Relaxed structures from a DFT study of a free-standing 0.84 nm thick (10-10) film of MoP (P-6m2); 6 atomic layers, unlike faces with the top one P-terminated, with 9.7 Cl atoms/nm² adsorbed in an ordered layer on the top face

They can include metastable forms, forms that only their symmetry keeps from distorting, and reference structures, such as a clean host or a free molecule. Many lattices were held, and may come from another functional.

A film (1 Cl, 3 Mo and 3 P atoms), relaxed in PBEsol:
7
Lattice="3.1801 0 0 0 3.2359 0 0 0 21.5" pbc="T T F"
Mo 0.007 0.083 7.673
P 1.594 1.699 8.291
Mo 0.008 1.71 10.182
P 1.596 0.085 11.113
Mo 3.159 0.044 12.987
P 1.599 1.692 13.879
Cl 0.285 0.4 15.551

A film (1 Cl, 3 Mo and 3 P atoms), relaxed in PBEsol:
7
Lattice="3.1801 0 0 0 3.2359 0 0 0 21.5" pbc="T T F"
Mo 3.146 3.128 7.65
P 1.556 1.51 8.29
Mo 3.146 1.51 10.177
P 1.556 3.128 11.108
Mo 3.146 3.128 12.949
P 1.556 1.51 13.984
Cl 1.556 1.51 16.027

A film (1 Cl, 3 Mo and 3 P atoms), relaxed in r2SCAN:
7
Lattice="3.1801 0 0 0 3.2359 0 0 0 21.5" pbc="T T F"
Mo 3.146 3.128 7.61
P 1.556 1.51 8.25
Mo 3.146 1.51 10.156
P 1.556 3.128 11.111
Mo 3.146 3.128 12.971
P 1.556 1.51 14.024
Cl 1.556 1.51 16.063
